Relaxed surfaces of AgKO7Li2P2 (C2/c)

Miller indices refer to the conventional cell with roughly a = 5.0 Å, b = 9.7 Å, c = 13.5 Å, beta = 95.1°. A slab's termination, or an adsorbate's site, needn't be the most stable one. Unless it was free, the lattice is the bulk crystal's, which may come from another functional.

A (110) slab (6 Ag, 6 K, 12 Li, 42 O and 12 P atoms), relaxed in r2SCAN+rVV10 with the first 32 atoms held:
78
Lattice="5.4441 0 0 0.3588 13.4897 0 0 0 29.229" pbc="T T F"
K 2.541 3.162 12.055
O 4.578 4.928 12.201
Ag 3.15 6.521 12.336
Ag 3.33 13.266 12.336
O 1.723 8.114 12.472
K 3.76 9.88 12.618
O 0.478 12.196 13.191
Li 0.1 0.702 13.401
O 3.702 1.312 13.64
Li 5.407 5.467 13.887
P 1.136 8.29 13.883
O 0.598 9.819 13.853
O 5.324 7.464 14.062
O 1.659 4.65 14.254
P 0.979 11.324 14.322
O 1.366 1.44 14.637
O 2.462 11.378 14.592
P 2.849 1.494 14.907
O 2.169 8.169 14.975
O 3.948 5.354 15.167
P 2.692 4.529 15.346
Li 3.865 7.351 15.342
O 3.231 2.999 15.376
O 5.57 11.507 15.589
Li 3.728 12.117 15.828
O 3.35 0.623 16.038
K 5.512 2.939 16.611
O 2.105 4.704 16.757
Ag 0.678 6.297 16.893
Ag 0.857 13.042 16.893
O 4.694 7.89 17.028
K 1.287 9.656 17.174
O 4.396 8.502 8.023
K 0.707 10.827 8.007
Ag 5.378 6.543 8.423
O 3.04 12.378 8.648
O 0.662 1.417 9.049
Li 2.439 0.787 9.075
O 2.35 7.633 9.329
P 3.59 8.54 9.324
O 2.924 10.008 9.384
Li 2.524 5.79 9.615
O 4.108 4.898 9.696
P 3.406 11.516 9.827
O 3.784 1.616 10.146
O 4.869 11.44 10.194
P 5.291 1.643 10.285
O 0.928 5.588 10.529
O 4.472 8.31 10.545
O 0.232 3.212 10.779
P 5.15 4.695 10.787
Li 0.869 7.723 10.794
O 2.512 11.755 11.053
Li 0.702 12.367 11.304
O 0.359 0.848 11.486
O 3.392 11.934 17.757
Li 3.115 0.465 17.878
O 1.303 1.05 18.221
Li 2.952 5.182 18.495
P 4.198 8.069 18.485
O 3.573 9.57 18.487
O 3.004 7.178 18.762
O 4.591 4.287 18.87
P 3.945 11.092 18.907
O 5.445 11.199 19.053
O 4.418 1.226 19.169
P 0.466 1.261 19.493
O 5.34 8.016 19.454
O 1.404 5.111 19.724
Li 1.399 7.008 19.711
O 0.869 2.722 19.98
P 0.166 4.247 19.982
Li 1.312 11.854 20.146
O 3.157 11.355 20.194
Ag 3.194 0.092 20.64
O 0.853 0.289 20.608
O 5.108 4.378 21.394
K 2.663 3.879 21.73
